Relaxed structures from a DFT study of Zn on Ga's site at the intrinsic stacking fault on (111) in GaP (F-43m)

They can include metastable forms, forms that only their symmetry keeps from distorting, and reference structures, such as a clean host or a free molecule. Many lattices were held, and may come from another functional. Learned potentials proposed many of the starting structures, and made any amorphous part.

A periodic cell with the fault and a point defect at one site (95 Ga, 96 P and 1 Zn atoms, charge -1), relaxed in r2SCAN:
192
Lattice="11.5961 -6.695 0 0 13.3901 0 0 0 25.2799" pbc="T T T"
P 5.799 -3.349 2.349
P 7.732 -0.001 2.35
P 9.664 3.346 2.35
P 0.001 6.694 2.349
P 3.866 6.694 2.349
P 7.731 6.694 2.35
P 9.665 -3.349 2.352
P 0.001 -0.001 2.352
P 3.866 -0.001 2.352
P 1.933 3.346 2.352
P 5.798 3.346 2.352
P 1.934 10.043 2.352
Ga 7.731 -4.464 3.143
Ga 1.934 -1.116 3.148
Ga 5.799 -1.117 3.144
Ga 9.664 -1.117 3.143
Ga 0.002 2.23 3.148
Ga 3.865 2.23 3.148
Ga 7.732 2.231 3.143
Ga 1.934 5.578 3.144
Ga 5.799 5.578 3.143
Ga 9.664 5.578 3.144
Ga 0.001 8.925 3.142
Ga 3.866 8.925 3.143
P 7.734 -4.464 5.506
P 1.936 -1.115 5.51
P 5.801 -1.117 5.507
P 9.666 -1.117 5.506
P 0.005 2.229 5.511
P 3.866 2.229 5.51
P 7.734 2.231 5.506
P 1.936 5.577 5.507
P 5.802 5.578 5.506
P 9.667 5.578 5.508
P 0.003 8.925 5.506
P 3.868 8.925 5.506
Ga 9.666 -5.579 6.303
Ga 3.867 -2.234 6.302
Ga 7.734 -2.233 6.302
Ga 1.936 1.114 6.322
Ga 5.801 1.116 6.303
Ga 9.667 1.114 6.3
Ga 0.002 4.461 6.303
Ga 3.87 4.461 6.303
Ga 7.735 4.462 6.302
Ga 1.936 7.809 6.301
Ga 5.801 7.81 6.3
Ga 0.004 11.156 6.303
P 9.668 -5.581 8.661
P 3.869 -2.231 8.661
P 7.735 -2.233 8.663
P 1.936 1.115 8.677
P 5.8 1.114 8.661
P 9.667 1.115 8.661
P 0.005 4.462 8.661
P 3.868 4.461 8.661
P 7.734 4.462 8.664
P 1.936 7.811 8.663
P 5.802 7.81 8.661
P 0.004 11.159 8.661
Ga 5.8 -3.348 9.46
Ga 9.67 -3.35 9.463
Ga 3.874 -0.004 9.488
Ga 7.733 0.001 9.46
Ga 5.799 3.345 9.463
Ga 9.669 3.347 9.46
Ga 1.936 3.352 9.488
Ga 0.003 6.692 9.46
Ga 3.869 6.692 9.46
Ga 7.736 6.695 9.46
Ga 11.594 6.691 9.488
Ga 1.936 10.045 9.463
P 5.805 -3.353 11.834
P 9.675 -3.353 11.837
P 0.012 0.005 11.837
P 3.855 0.007 11.838
P 7.74 -0.002 11.834
P 1.935 3.333 11.838
P 5.789 3.341 11.837
P 9.66 3.342 11.834
P 0 6.701 11.834
P 3.869 6.701 11.834
P 7.726 6.693 11.834
P 1.934 10.054 11.837
Ga 3.878 -2.204 12.61
Ga 7.741 -2.237 12.618
Zn 1.932 1.114 12.632
Ga 5.781 1.092 12.61
Ga 9.665 1.116 12.623
Ga 0.031 4.459 12.61
Ga 3.837 4.459 12.61
Ga 7.724 4.458 12.618
Ga 11.586 4.49 12.611
Ga 1.934 7.82 12.617
Ga 5.799 7.811 12.623
Ga 9.683 7.787 12.611
P 9.67 -5.583 15
P 3.865 -2.221 14.999
P 7.731 -2.231 15.001
P 1.933 1.117 14.995
P 5.79 1.112 14.999
P 9.664 1.117 15.005
P 0.008 4.46 14.999
P 3.856 4.46 14.999
P 7.729 4.464 15.001
P 1.932 7.813 15.001
P 5.798 7.812 15.005
P -0.001 11.169 14.999
Ga 5.792 -3.341 15.784
Ga 9.669 -3.349 15.779
Ga 0.027 0.017 15.795
Ga 3.838 0.017 15.795
Ga 7.724 0.004 15.784
Ga 1.932 3.317 15.795
Ga 5.792 3.345 15.778
Ga 9.669 3.353 15.785
Ga 0.001 6.688 15.785
Ga 3.864 6.688 15.784
Ga 7.737 6.699 15.785
Ga 1.932 10.05 15.779
P 5.797 -3.345 18.158
P 9.663 -3.348 18.154
P 3.867 -0.002 18.168
P 7.728 0 18.158
P 5.792 3.347 18.154
P 9.659 3.35 18.158
P 1.93 3.354 18.168
P -0.001 6.697 18.158
P 3.861 6.697 18.158
P 7.728 6.695 18.158
P 11.589 6.694 18.169
P 1.93 10.047 18.154
Ga 7.73 -4.462 18.941
Ga 1.93 -1.112 18.948
Ga 9.662 -1.116 18.941
Ga 0 2.232 18.948
Ga 3.86 2.232 18.947
Ga 7.726 2.233 18.941
Ga 11.594 2.235 18.941
Ga 5.794 5.579 18.941
Ga 3.862 8.93 18.941
Ga 5.796 -1.115 18.95
Ga 1.93 5.581 18.95
Ga 9.66 5.58 18.95
P 7.728 -4.463 21.314
P 11.592 -4.462 21.32
P 5.798 -1.117 21.321
P 9.661 -1.115 21.314
P 3.863 2.233 21.319
P 7.726 2.232 21.314
P 11.593 2.234 21.314
P 1.929 5.583 21.321
P 5.794 5.579 21.314
P 9.657 5.579 21.321
P 3.862 8.928 21.314
P 1.93 12.274 21.32
Ga 3.863 -2.231 22.106
Ga 7.73 -2.232 22.106
Ga 11.593 -2.23 22.106
Ga 1.93 1.117 22.106
Ga 5.795 1.116 22.106
Ga 9.66 1.117 22.101
Ga 3.862 4.465 22.106
Ga 7.725 4.463 22.106
Ga 11.593 4.464 22.106
Ga 1.93 7.815 22.106
Ga 5.795 7.812 22.101
Ga 9.66 7.811 22.106
P 9.661 -5.579 24.475
P 3.864 -2.232 24.474
P 7.731 -2.233 24.475
P 11.594 -2.232 24.475
P 1.931 1.116 24.475
P 5.796 1.116 24.474
P 9.662 1.116 24.471
P 3.863 4.463 24.474
P 7.727 4.462 24.475
P 11.594 4.463 24.475
P 1.931 7.813 24.474
P 5.796 7.811 24.471
Ga 11.594 -6.695 25.266
Ga 5.797 -3.348 25.263
Ga 9.663 -3.348 25.267
Ga 3.864 0 25.266
Ga 7.73 0 25.263
Ga 11.594 0.001 25.263
Ga 1.931 3.348 25.266
Ga 5.795 3.347 25.267
Ga 9.661 3.347 25.263
Ga 3.864 6.695 25.263
Ga 7.729 6.695 25.264
Ga 1.931 10.044 25.267

A periodic cell with the fault and a point defect at one site (95 Ga, 96 P and 1 Zn atoms, charge -1), relaxed in r2SCAN:
192
Lattice="11.5961 -6.695 0 0 13.3901 0 0 0 25.2799" pbc="T T T"
P 5.795 -3.347 2.349
P 5.799 3.348 2.349
P -0.001 6.692 2.349
P 9.663 -3.35 2.353
P -0.001 -0.001 2.355
P 3.862 -0.001 2.352
P 7.73 -0.001 2.352
P 1.931 3.345 2.352
P 9.664 3.349 2.353
P 3.864 6.694 2.352
P 7.732 6.694 2.353
P 1.931 10.044 2.353
Ga 7.727 -4.462 3.143
Ga 5.795 -1.115 3.146
Ga 9.663 -1.119 3.146
Ga 3.868 2.233 3.143
Ga 7.732 2.232 3.146
Ga 1.932 5.576 3.146
Ga 5.799 5.58 3.146
Ga -0.001 8.923 3.143
Ga 3.863 8.927 3.146
Ga 1.93 -1.115 3.157
Ga -0.001 2.23 3.157
Ga 9.664 5.579 3.157
P 7.729 -4.462 5.501
P 1.926 -1.112 5.516
P 5.795 -1.114 5.508
P 9.664 -1.119 5.508
P 0 2.224 5.516
P 3.868 2.233 5.501
P 7.734 2.234 5.508
P 1.933 5.576 5.508
P 5.802 5.581 5.508
P 9.671 5.583 5.516
P 0 8.924 5.501
P 3.863 8.929 5.508
Ga 9.654 -5.574 6.33
Ga 3.858 -2.227 6.304
Ga 7.727 -2.233 6.298
Ga 1.942 1.122 6.33
Ga 5.799 1.121 6.298
Ga 9.667 1.113 6.298
Ga 0.001 4.454 6.303
Ga 3.87 4.462 6.298
Ga 7.74 4.469 6.304
Ga 1.93 7.809 6.298
Ga 5.798 7.816 6.298
Ga 0 11.148 6.33
P 9.679 -5.586 8.668
P 3.857 -2.225 8.666
P 7.728 -2.227 8.662
P 1.92 1.109 8.668
P 5.805 1.119 8.662
P 9.664 1.111 8.662
P 0.002 4.453 8.666
P 3.872 4.468 8.662
P 7.742 4.47 8.667
P 1.935 7.806 8.662
P 5.794 7.814 8.662
P 0.002 11.175 8.668
Ga 9.655 -3.374 9.437
Ga 5.792 -3.342 9.445
Ga 3.849 0.024 9.437
Ga 7.733 0.001 9.447
Ga 1.945 3.321 9.437
Ga 5.808 3.353 9.445
Ga 9.694 3.353 9.437
Ga 0.002 6.686 9.445
Ga 3.867 6.696 9.447
Ga 7.751 6.719 9.437
Ga 1.906 10.048 9.437
Zn 0.002 0.001 9.46
P 9.666 -3.356 11.826
P 5.8 -3.346 11.829
P 0.002 0.001 11.822
P 3.859 0.006 11.826
P 7.733 0.001 11.829
P 1.935 3.339 11.826
P 5.801 3.349 11.828
P 9.674 3.353 11.826
P 0.002 6.695 11.828
P 3.868 6.696 11.829
P 7.741 6.701 11.826
P 1.927 10.048 11.826
Ga 9.692 -5.594 12.628
Ga 3.862 -2.228 12.612
Ga 7.739 -2.235 12.616
Ga 1.908 1.101 12.627
Ga 5.793 1.113 12.616
Ga 9.666 1.124 12.616
Ga 0.002 4.458 12.612
Ga 3.861 4.46 12.616
Ga 7.738 4.467 12.612
Ga 1.934 7.819 12.616
Ga 5.807 7.808 12.616
Ga 0.002 11.19 12.628
P 9.662 -5.577 15.013
P 3.865 -2.23 14.999
P 7.733 -2.231 15.001
P 1.937 1.118 15.013
P 5.8 1.116 15.001
P 9.665 1.117 15.001
P 0.002 4.462 14.999
P 3.867 4.464 15.001
P 7.734 4.465 14.999
P 1.934 7.812 15.001
P 5.8 7.811 15.001
P 0.002 11.155 15.013
Ga 5.798 -3.346 15.787
Ga 9.665 -3.347 15.794
Ga 0.002 0.001 15.793
Ga 3.867 0.001 15.793
Ga 7.733 0.001 15.788
Ga 1.935 3.348 15.793
Ga 5.802 3.349 15.787
Ga 9.665 3.348 15.794
Ga 0.002 6.694 15.787
Ga 3.867 6.696 15.788
Ga 7.733 6.696 15.793
Ga 1.934 10.043 15.794
P 5.799 -3.348 18.159
P 9.664 -3.346 18.164
P 0 -0.001 18.165
P 3.867 -0.002 18.163
P 7.731 0 18.159
P 1.933 3.349 18.163
P 5.798 3.347 18.159
P 9.662 3.346 18.164
P 0 6.695 18.159
P 3.866 6.694 18.159
P 7.73 6.693 18.164
P 1.935 10.041 18.164
Ga 7.731 -4.464 18.949
Ga 5.8 -1.117 18.95
Ga 9.664 -1.115 18.949
Ga 3.865 2.231 18.949
Ga 7.73 2.231 18.949
Ga 1.933 5.58 18.949
Ga 5.797 5.578 18.949
Ga 0 8.926 18.949
Ga 3.867 8.926 18.949
Ga 1.933 -1.116 18.95
Ga 0.001 2.231 18.95
Ga 9.664 5.579 18.951
P 5.798 -1.118 21.318
P 9.663 -1.116 21.318
P -0.001 2.23 21.319
P 3.864 2.23 21.318
P 7.729 2.23 21.318
P 1.932 5.579 21.318
P 5.796 5.577 21.318
P 9.663 5.578 21.319
P -0.001 8.925 21.318
P 3.866 8.925 21.318
P 7.73 8.925 21.318
P 1.932 12.273 21.319
Ga 7.731 -2.233 22.11
Ga 1.932 1.114 22.11
Ga 5.797 1.114 22.109
Ga 9.662 1.115 22.109
Ga -0.001 4.462 22.108
Ga 3.864 4.462 22.109
Ga 7.73 4.462 22.108
Ga 1.932 7.81 22.11
Ga 5.798 7.809 22.11
Ga 9.663 7.809 22.11
Ga -0.001 11.157 22.11
Ga 3.865 11.157 22.108
P 7.73 -2.233 24.476
P 11.595 -2.234 24.473
P 1.931 1.114 24.476
P 5.796 1.114 24.475
P 9.662 1.115 24.476
P 3.863 4.462 24.475
P 7.73 4.462 24.474
P 11.595 4.463 24.476
P 1.931 7.81 24.476
P 5.797 7.809 24.476
P 9.662 7.809 24.476
P 3.863 11.157 24.473
Ga 9.663 -3.349 25.269
Ga 3.863 -0.002 25.269
Ga 7.729 -0.001 25.268
Ga 11.595 -0.003 25.266
Ga 1.93 3.346 25.269
Ga 5.798 3.347 25.266
Ga 9.662 3.347 25.269
Ga 3.864 6.694 25.268
Ga 7.73 6.693 25.269
Ga 11.595 6.694 25.272
Ga 1.932 10.042 25.269
Ga 5.795 10.042 25.266

A periodic cell with the fault and a point defect at one site (95 Ga, 96 P and 1 Zn atoms, charge -1), relaxed in r2SCAN:
192
Lattice="11.5961 -6.695 0 0 13.3901 0 0 0 25.2799" pbc="T T T"
P 5.8 -3.348 2.35
P 9.664 -3.347 2.349
P 0.001 0 2.35
P 3.866 0 2.35
P 7.732 0 2.347
P 1.933 3.348 2.35
P 9.664 3.348 2.35
P 3.866 6.695 2.347
P 7.732 6.695 2.349
P 5.798 3.347 2.35
P 0.001 6.696 2.35
P 1.933 10.043 2.35
Ga 7.732 -4.463 3.141
Ga 1.933 -1.115 3.142
Ga 5.799 -1.115 3.139
Ga 9.664 -1.115 3.139
Ga 0.001 2.232 3.141
Ga 3.866 2.232 3.142
Ga 7.732 2.232 3.139
Ga 1.934 5.58 3.14
Ga 5.799 5.58 3.139
Ga 9.664 5.58 3.141
Ga 0.001 8.928 3.142
Ga 3.866 8.927 3.139
P 7.732 -4.464 5.508
P 1.933 -1.116 5.508
P 5.799 -1.116 5.505
P 9.664 -1.116 5.506
P 0.001 2.231 5.508
P 3.865 2.231 5.508
P 7.731 2.232 5.506
P 1.933 5.579 5.506
P 5.798 5.579 5.506
P 9.664 5.579 5.508
P 0 8.928 5.509
P 3.866 8.926 5.506
Ga 9.665 -5.58 6.304
Ga 3.866 -2.232 6.299
Ga 7.731 -2.232 6.299
Ga 1.932 1.115 6.304
Ga 5.799 1.116 6.299
Ga 9.664 1.116 6.3
Ga 0 4.464 6.299
Ga 3.866 4.463 6.299
Ga 7.731 4.463 6.299
Ga 1.933 7.811 6.299
Ga 5.799 7.811 6.299
Ga 0 11.159 6.304
P 9.666 -5.581 8.666
P 3.865 -2.232 8.661
P 7.73 -2.232 8.662
P 1.931 1.114 8.666
P 5.798 1.116 8.662
P 9.664 1.115 8.662
P 0 4.463 8.661
P 3.866 4.463 8.662
P 7.731 4.463 8.661
P 1.932 7.81 8.662
P 5.798 7.811 8.662
P 0 11.16 8.666
Ga 5.798 -3.348 9.463
Ga 9.664 -3.348 9.463
Ga 0 0 9.483
Ga 3.866 0 9.463
Ga 7.731 0 9.462
Ga 1.933 3.347 9.463
Ga 5.799 3.348 9.463
Ga 9.664 3.347 9.463
Ga 0 6.694 9.463
Ga 3.866 6.695 9.462
Ga 7.731 6.695 9.463
Ga 1.933 10.042 9.463
P 5.798 -3.348 11.836
P 9.663 -3.349 11.833
P 0 -0.001 11.849
P 3.865 0 11.833
P 7.731 0 11.834
P 1.933 3.346 11.833
P 5.799 3.347 11.836
P 9.665 3.348 11.833
P 0 6.694 11.836
P 3.866 6.695 11.834
P 7.732 6.695 11.833
P 1.932 10.042 11.833
Ga 3.863 -2.231 12.637
Ga 7.733 -2.233 12.635
Ga 5.797 1.114 12.635
Ga 9.663 1.117 12.635
Ga 0 4.46 12.638
Ga 3.864 4.462 12.635
Ga 7.733 4.464 12.637
Ga 1.933 7.812 12.635
Ga 5.8 7.809 12.635
Ga 9.658 -5.577 12.662
Ga 1.938 1.118 12.661
Ga 0 11.152 12.662
P 9.676 -5.587 15.013
P 3.855 -2.227 15.011
P 7.726 -2.227 15.009
P 1.922 1.109 15.012
P 5.805 1.118 15.009
P 9.662 1.109 15.009
P 0 4.451 15.011
P 3.871 4.467 15.009
P 7.742 4.469 15.011
P 1.934 7.804 15.009
P 5.791 7.812 15.009
P 0 11.171 15.013
Ga 9.653 -3.374 15.779
Ga 5.789 -3.343 15.787
Zn 0.003 0 15.797
Ga 3.849 0.022 15.78
Ga 7.731 0 15.792
Ga 1.944 3.321 15.779
Ga 5.808 3.353 15.787
Ga 9.692 3.351 15.78
Ga 0 6.684 15.788
Ga 3.866 6.694 15.792
Ga 7.749 6.717 15.779
Ga 1.904 10.046 15.78
P 0 -0.001 18.148
P 9.669 -3.354 18.155
P 5.797 -3.347 18.158
P 3.858 -0.003 18.156
P 7.731 -0.001 18.162
P 1.927 3.342 18.156
P 5.799 3.347 18.159
P 9.665 3.355 18.156
P 0 6.694 18.159
P 3.866 6.694 18.162
P 7.739 6.693 18.156
P 1.932 10.05 18.156
Ga 7.735 -4.466 18.937
Ga 1.906 -1.101 18.946
Ga 5.791 -1.113 18.939
Ga 9.665 -1.125 18.939
Ga 0 2.201 18.946
Ga 3.862 2.229 18.937
Ga 7.738 2.236 18.939
Ga 1.933 5.571 18.939
Ga 5.806 5.582 18.939
Ga 9.69 5.594 18.946
Ga 0.001 8.931 18.937
Ga 3.859 8.931 18.939
P 7.732 -4.464 21.312
P 1.938 -1.119 21.321
P 5.798 -1.117 21.313
P 9.665 -1.116 21.313
P 0 2.237 21.321
P 3.864 2.231 21.312
P 7.731 2.232 21.313
P 1.932 5.579 21.313
P 5.799 5.578 21.313
P 9.659 5.576 21.321
P 0.001 8.928 21.312
P 3.866 8.927 21.313
Ga 9.666 -5.581 22.101
Ga 3.867 -2.232 22.105
Ga 7.732 -2.233 22.097
Ga 1.931 1.114 22.101
Ga 5.798 1.116 22.098
Ga 9.664 1.116 22.098
Ga 0 4.464 22.105
Ga 3.865 4.462 22.098
Ga 7.731 4.463 22.105
Ga 1.933 7.811 22.098
Ga 5.8 7.811 22.097
Ga 0.001 11.161 22.101
P 9.664 -5.579 24.473
P 3.868 -2.233 24.476
P 7.732 -2.232 24.47
P 1.934 1.116 24.473
P 5.798 1.116 24.47
P 9.664 1.116 24.47
P 0.001 4.466 24.475
P 3.866 4.463 24.47
P 7.729 4.462 24.476
P 1.933 7.811 24.47
P 5.799 7.811 24.47
P 0.001 11.158 24.473
Ga 5.801 -3.349 25.261
Ga 9.664 -3.347 25.26
Ga 0.001 0 25.261
Ga 3.866 0 25.261
Ga 7.731 0 25.258
Ga 1.933 3.348 25.261
Ga 5.797 3.347 25.261
Ga 9.664 3.348 25.261
Ga 0.001 6.697 25.261
Ga 3.866 6.695 25.258
Ga 7.732 6.695 25.26
Ga 1.934 10.043 25.261

A periodic cell with the fault and a point defect at one site (95 Ga, 96 P and 1 Zn atoms, charge -1), relaxed in r2SCAN:
192
Lattice="11.5961 -6.695 0 0 13.3901 0 0 0 25.2799" pbc="T T T"
Ga 0.002 0.001 0.001
Ga 3.864 0.001 0.001
Ga 1.933 3.347 0.001
P 9.661 -3.345 2.345
P 5.801 3.35 2.345
P 1.933 10.039 2.345
P 5.795 -3.345 2.353
P 0.008 0.005 2.36
P 3.858 0.005 2.36
P 7.728 0.003 2.353
P 1.933 3.34 2.359
P 9.668 3.35 2.353
P 0 6.691 2.353
P 3.866 6.691 2.353
P 7.735 6.698 2.353
Ga 7.73 -4.458 3.144
Ga 5.79 -1.111 3.148
Ga 9.659 -1.117 3.143
Ga 7.733 2.237 3.143
Ga 1.933 5.57 3.148
Ga 5.804 5.578 3.143
Ga 9.673 5.584 3.148
Ga 0.004 8.924 3.143
Ga 3.862 8.924 3.143
Ga 11.587 -4.457 3.174
Ga 3.875 2.238 3.173
Ga 1.933 12.263 3.174
P 7.726 -4.461 5.508
P 1.933 -1.099 5.514
P 5.789 -1.109 5.512
P 9.659 -1.112 5.508
P 0.015 2.224 5.515
P 3.852 2.224 5.514
P 7.737 2.235 5.508
P 1.933 5.568 5.512
P 5.802 5.584 5.508
P 9.673 5.585 5.512
P 0 8.921 5.508
P 3.867 8.922 5.508
Ga 9.682 -5.557 6.278
Ga 11.586 -2.258 6.277
Ga 7.722 -2.226 6.286
Zn 1.935 1.117 6.3
Ga 5.782 1.139 6.277
Ga 9.664 1.117 6.288
Ga 3.876 4.437 6.277
Ga 7.739 4.469 6.286
Ga 1.934 7.801 6.286
Ga 5.798 7.812 6.288
Ga 0.029 11.163 6.277
Ga 3.838 11.163 6.277
P 1.933 1.116 8.648
P 9.671 -5.581 8.655
P 3.864 -2.224 8.655
P 7.73 -2.231 8.658
P 5.791 1.114 8.654
P 9.663 1.116 8.658
P 0.006 4.459 8.654
P 3.861 4.458 8.654
P 7.732 4.464 8.658
P 1.933 7.81 8.657
P 5.798 7.811 8.659
P 0.002 11.166 8.654
Ga 5.792 -3.343 9.443
Ga 9.668 -3.349 9.442
Ga 0.027 0.015 9.45
Ga 3.84 0.016 9.45
Ga 7.724 0.004 9.442
Ga 1.933 3.318 9.449
Ga 5.794 3.346 9.442
Ga 9.671 3.352 9.442
Ga 0.001 6.688 9.442
Ga 3.866 6.687 9.442
Ga 7.738 6.7 9.443
Ga 1.933 10.048 9.442
P 5.797 -3.347 11.828
P 9.664 -3.347 11.828
P 3.869 -0.002 11.836
P 7.73 0 11.827
P 5.798 3.348 11.828
P 9.664 3.348 11.827
P 1.933 3.352 11.836
P 0 6.695 11.827
P 3.866 6.695 11.828
P 7.731 6.696 11.828
P 11.592 6.693 11.836
P 1.932 10.043 11.828
Ga 9.664 -5.579 12.625
Ga 3.865 -2.231 12.625
Ga 7.731 -2.232 12.62
Ga 1.933 1.116 12.62
Ga 5.797 1.116 12.625
Ga 9.663 1.116 12.619
Ga 0 4.464 12.625
Ga 3.865 4.463 12.625
Ga 7.73 4.463 12.62
Ga 1.933 7.812 12.62
Ga 5.798 7.811 12.62
Ga 0 11.159 12.625
P 9.662 -5.578 15.007
P 3.865 -2.233 15.006
P 7.73 -2.231 15.003
P 11.595 -2.231 15.006
P 1.933 1.116 15.003
P 5.799 1.117 15.006
P 9.663 1.116 15.002
P 3.867 4.464 15.006
P 7.731 4.464 15.003
P 1.933 7.811 15.003
P 5.798 7.811 15.002
P 0 11.157 15.006
Ga 5.799 -3.347 15.794
Ga 9.663 -3.346 15.796
Ga 0.001 0.001 15.794
Ga 3.865 0.001 15.794
Ga 7.731 0.001 15.794
Ga 1.933 3.347 15.794
Ga 5.799 3.349 15.796
Ga 9.663 3.348 15.794
Ga 0 6.696 15.794
Ga 3.866 6.696 15.794
Ga 7.73 6.696 15.795
Ga 1.933 10.042 15.796
P 5.798 -3.348 18.162
P 9.663 -3.347 18.164
P 0 0 18.161
P 3.865 0 18.161
P 7.731 0 18.162
P 1.932 3.348 18.161
P 5.798 3.348 18.164
P 9.663 3.347 18.162
P 0 6.696 18.162
P 3.865 6.696 18.162
P 7.73 6.695 18.163
P 1.932 10.042 18.164
Ga 7.731 -4.464 18.954
Ga 1.933 -1.115 18.953
Ga 5.798 -1.115 18.952
Ga 9.664 -1.115 18.954
Ga 0 2.232 18.953
Ga 3.865 2.232 18.953
Ga 7.731 2.232 18.954
Ga 1.932 5.579 18.952
Ga 5.797 5.58 18.954
Ga 9.664 5.58 18.952
Ga -0.001 8.927 18.954
Ga 3.866 8.927 18.954
P 7.73 -4.463 21.32
P 1.932 -1.115 21.319
P 5.797 -1.115 21.317
P 9.663 -1.116 21.32
P 0 2.232 21.319
P 3.865 2.232 21.319
P 7.73 2.232 21.32
P 1.932 5.578 21.317
P 5.798 5.58 21.32
P 9.664 5.58 21.318
P 0 8.927 21.32
P 3.865 8.927 21.32
Ga 9.664 -5.579 22.113
Ga 3.865 -2.231 22.113
Ga 7.729 -2.23 22.11
Ga 1.933 1.116 22.116
Ga 5.797 1.116 22.113
Ga 9.663 1.116 22.113
Ga 0 4.463 22.113
Ga 3.865 4.463 22.113
Ga 7.732 4.465 22.11
Ga 1.933 7.809 22.11
Ga 5.798 7.811 22.114
Ga 0 11.159 22.113
P 9.666 -5.578 24.476
P 3.864 -2.229 24.476
P 7.727 -2.229 24.473
P 1.933 1.116 24.479
P 5.796 1.117 24.476
P 9.663 1.116 24.477
P 0.001 4.462 24.477
P 3.865 4.462 24.476
P 7.734 4.466 24.473
P 1.933 7.807 24.473
P 5.798 7.811 24.477
P 0.002 11.161 24.476
Ga 5.796 -3.346 25.271
Ga 9.66 -3.345 25.267
Ga 7.729 0.002 25.27
Ga 9.666 3.349 25.27
Ga 5.802 3.35 25.267
Ga 0 6.693 25.27
Ga 3.866 6.693 25.27
Ga 7.734 6.697 25.271
Ga 1.933 10.039 25.267
